Relaxed structures: I41/amd ZrSiO4(110) on P42/mnm FeF2(101)

2 cells of ZrSiO4(110) on 2 of FeF2(101), with [001] along [10-1]; the film is strained by −1.1% and −4.9% in the plane and +3.5% along its normal. The learned potential PET-MAD placed the film on the substrate, for up to three pairs of terminations. DFT then relaxed up to 6 Å on each side of the interface, with the rest of the substrate held and the rest of the film rigid, and the same atoms of each slab alone.

The interface (72 F, 36 Fe, 64 O, 16 Si and 16 Zr atoms), relaxed in r2SCAN+rVV10:
204
Lattice="0 5.6939 0 -9.2365 0 0 0 0 56" pbc="T T F"
F -7.873 2.624 6.744
F -3.255 2.624 6.744
F -8.298 5.47 6.745
F -3.68 5.47 6.745
Fe -7.082 1.055 7.539
Fe -2.464 1.055 7.539
Fe -9.089 3.9 7.541
Fe -4.471 3.9 7.541
F -5.548 2.197 8.225
F -0.93 2.197 8.225
F -5.999 5.049 8.225
F -1.381 5.049 8.225
F -7.843 0.871 9.383
F -3.225 0.871 9.383
F -8.321 3.713 9.381
F -3.703 3.713 9.381
Fe -4.66 2.07 10.086
Fe -0.042 2.07 10.086
Fe -6.889 4.917 10.084
Fe -2.271 4.917 10.084
F -5.528 0.433 10.892
F -0.91 0.433 10.892
F -6.02 3.282 10.891
F -1.402 3.282 10.891
F -8.319 2.019 11.9
F -3.7 2.019 11.9
F -7.845 4.866 11.9
F -3.227 4.866 11.9
Fe -4.618 0.301 12.714
Fe 0 0.301 12.714
Fe -6.927 3.148 12.714
Fe -2.309 3.148 12.714
F -6.01 1.429 13.527
F -1.391 1.429 13.527
F -5.536 4.276 13.527
F -0.918 4.276 13.527
F -8.319 0.071 14.601
F -3.7 0.071 14.601
F -7.845 2.918 14.601
F -3.227 2.918 14.601
Fe -6.927 1.2 15.415
Fe -2.309 1.2 15.415
Fe -4.618 4.047 15.415
Fe 0 4.047 15.415
F -5.536 2.328 16.229
F -0.918 2.328 16.229
F -6.01 5.175 16.229
F -1.391 5.175 16.229
F -7.845 0.97 17.303
F -3.227 0.97 17.303
F -8.319 3.817 17.303
F -3.7 3.817 17.303
Fe -4.618 2.099 18.116
Fe 0 2.099 18.116
Fe -6.927 4.946 18.116
Fe -2.309 4.946 18.116
F -5.536 0.38 18.93
F -0.918 0.38 18.93
F -6.01 3.227 18.93
F -1.391 3.227 18.93
F -8.319 1.869 20.004
F -3.7 1.869 20.004
F -7.845 4.716 20.004
F -3.227 4.716 20.004
Fe -4.618 0.15 20.818
Fe 0 0.15 20.818
Fe -6.927 2.997 20.818
Fe -2.309 2.997 20.818
F -6.01 1.279 21.631
F -1.391 1.279 21.631
F -5.536 4.126 21.631
F -0.918 4.126 21.631
F -7.845 2.768 22.705
F -3.227 2.768 22.705
F -8.319 5.615 22.705
F -3.7 5.615 22.705
Fe -6.927 1.049 23.519
Fe -2.309 1.049 23.519
Fe -4.618 3.896 23.519
Fe 0 3.896 23.519
F -5.536 2.178 24.333
F -0.918 2.178 24.333
F -6.01 5.025 24.333
F -1.391 5.025 24.333
F -7.941 0.843 25.324
F -3.255 0.893 25.374
F -8.3 3.662 25.373
F -3.609 3.755 25.359
Fe -4.599 2.097 26.149
Fe -6.986 4.906 26.159
Fe -2.275 4.965 26.224
Fe -0.003 1.986 26.254
F -5.685 0.468 26.991
F -5.943 3.281 26.962
F -1.273 3.283 27.073
F -0.993 0.4 27.202
F -3.621 2.038 27.93
F -7.969 4.702 27.945
F -3.41 4.851 27.944
F -8.143 1.705 27.992
Fe -4.689 0.535 28.758
Fe -6.946 3.154 28.76
Fe -2.312 3.322 28.767
Fe -9.088 0.226 29.183
F -5.729 4.791 29.614
F -0.991 1.975 29.679
F -8.32 3.707 30.245
F -3.623 0.879 30.311
O -6.023 2.454 30.357
O -1.244 5.418 30.538
O -2.931 3.345 30.61
O -7.71 0.39 30.685
Si -6.753 1.456 31.404
Zr -2.064 1.502 31.502
Zr -6.75 4.326 31.491
Si -2.021 4.362 31.473
O -5.757 0.457 32.198
O -1.115 3.312 32.291
O -7.457 2.479 32.431
O -2.822 5.342 32.459
O -5.205 3.939 32.922
O -0.578 1.088 32.968
O -3.484 1.897 33.011
O -8.084 4.725 33.06
Zr -4.378 0.067 33.841
Si -8.997 0.059 33.885
Zr -8.98 2.901 33.878
Si -4.391 2.917 33.853
O -5.286 1.886 34.695
O -0.653 4.731 34.731
O -8.159 1.079 34.788
O -3.555 3.932 34.767
O -2.952 0.468 35.402
O -1.216 2.507 35.386
O -7.567 3.307 35.415
O -5.839 5.352 35.375
Zr -6.693 1.486 36.277
Si -2.074 1.487 36.276
Si -6.692 4.334 36.276
Zr -2.075 4.333 36.277
O -1.221 0.463 37.168
O -2.93 2.511 37.165
O -5.839 3.31 37.168
O -7.548 5.358 37.165
O -5.239 1.088 37.806
O -8.149 1.887 37.804
O -0.62 3.935 37.806
O -3.531 4.734 37.804
Zr -9.001 0.064 38.693
Si -4.384 0.064 38.696
Si -9.003 2.911 38.696
Zr -4.383 2.911 38.693
O -3.526 1.088 39.583
O -0.624 1.886 39.584
O -8.144 3.935 39.583
O -5.242 4.733 39.584
O -7.549 0.463 40.222
O -5.833 2.512 40.224
O -2.931 3.31 40.222
O -1.215 5.359 40.224
Si -6.692 1.487 41.11
Zr -2.075 1.486 41.112
Zr -6.693 4.333 41.112
Si -2.074 4.334 41.11
O -5.839 0.463 42.002
O -7.548 2.511 42
O -1.221 3.31 42.002
O -2.93 5.358 42
O -0.62 1.088 42.64
O -3.531 1.887 42.639
O -5.239 3.935 42.64
O -8.149 4.734 42.639
Si -9.003 0.064 43.53
Zr -4.383 0.064 43.527
Zr -9.001 2.911 43.527
Si -4.384 2.911 43.53
O -8.14 1.085 44.418
O -5.246 1.891 44.418
O -3.522 3.932 44.418
O -0.628 4.737 44.418
O -2.939 0.459 45.055
O -1.209 2.514 45.054
O -7.557 3.306 45.055
O -5.828 5.362 45.054
Si -2.074 1.487 45.918
Si -6.692 4.334 45.918
Zr -6.692 1.486 45.964
Zr -2.074 4.333 45.964
O -1.176 0.469 46.782
O -2.97 2.505 46.782
O -5.795 3.316 46.782
O -7.589 5.352 46.782
O -5.355 0.996 47.565
O -8.03 1.979 47.567
O -0.737 3.843 47.565
O -3.412 4.826 47.567
Zr -9.001 0.063 48.246
Zr -4.383 2.91 48.246
Si -4.384 0.064 48.532
Si -9.002 2.911 48.532
O -3.744 1.322 49.339
O -0.406 1.653 49.339
O -8.362 4.169 49.339
O -5.024 4.5 49.339

The strained slab of I41/amd ZrSiO4(110) alone (64 O, 16 Si and 16 Zr atoms), relaxed in r2SCAN+rVV10:
96
Lattice="0 5.6939 0 -9.2365 0 0 0 0 32" pbc="T T F"
O -7.343 0.249 6.574
O -6.033 2.76 6.579
O -2.725 3.096 6.575
O -1.415 5.607 6.579
Si -6.691 1.505 7.376
Si -2.073 4.352 7.376
Zr -2.073 1.505 7.651
Zr -6.691 4.352 7.651
O -5.726 0.569 8.339
O -7.664 2.441 8.332
O -1.107 3.416 8.339
O -3.045 5.288 8.332
O -0.66 1.104 9.127
O -3.49 1.905 9.124
O -5.278 3.951 9.127
O -8.108 4.752 9.124
Zr -4.383 0.081 9.944
Zr -9.001 2.928 9.944
Si -9.001 0.081 9.984
Si -4.382 2.928 9.984
O -8.133 1.108 10.847
O -3.515 3.955 10.847
O -5.247 1.902 10.85
O -0.628 4.748 10.85
O -2.935 0.484 11.488
O -1.208 2.526 11.49
O -7.554 3.331 11.488
O -5.827 5.373 11.49
Zr -6.692 1.504 12.376
Si -2.073 1.505 12.374
Si -6.691 4.352 12.374
Zr -2.073 4.351 12.376
O -1.22 0.481 13.266
O -2.929 2.529 13.264
O -5.838 3.328 13.266
O -7.547 5.376 13.264
O -5.237 1.106 13.904
O -8.148 1.905 13.903
O -0.619 3.953 13.904
O -3.529 4.752 13.903
Zr -8.999 0.082 14.791
Si -4.383 0.082 14.794
Si -9.002 2.929 14.794
Zr -4.381 2.929 14.791
O -3.524 1.106 15.681
O -0.622 1.904 15.682
O -8.143 3.953 15.681
O -5.241 4.751 15.682
O -7.548 0.48 16.32
O -5.832 2.53 16.323
O -2.93 3.327 16.32
O -1.214 5.377 16.323
Si -6.691 1.505 17.209
Zr -2.073 1.504 17.211
Zr -6.692 4.351 17.211
Si -2.073 4.352 17.209
O -5.838 0.481 18.101
O -7.547 2.529 18.099
O -1.22 3.328 18.101
O -2.929 5.376 18.099
O -0.619 1.106 18.739
O -3.529 1.905 18.738
O -5.237 3.953 18.739
O -8.148 4.752 18.738
Si -9.002 0.082 19.629
Zr -4.381 0.082 19.626
Zr -8.999 2.929 19.626
Si -4.383 2.929 19.629
O -8.139 1.103 20.517
O -5.245 1.909 20.517
O -3.521 3.95 20.517
O -0.627 4.755 20.517
O -2.938 0.477 21.154
O -1.208 2.532 21.153
O -7.556 3.324 21.154
O -5.827 5.379 21.153
Si -2.072 1.504 22.017
Si -6.691 4.351 22.017
Zr -6.691 1.504 22.062
Zr -2.073 4.351 22.062
O -1.175 0.486 22.88
O -2.969 2.523 22.88
O -5.793 3.333 22.88
O -7.588 5.37 22.88
O -5.354 1.014 23.664
O -8.029 1.996 23.666
O -0.736 3.861 23.664
O -3.411 4.843 23.666
Zr -9 0.081 24.345
Zr -4.382 2.928 24.345
Si -4.383 0.082 24.63
Si -9.001 2.929 24.63
O -3.743 1.34 25.437
O -0.404 1.671 25.438
O -8.361 4.187 25.437
O -5.023 4.518 25.438
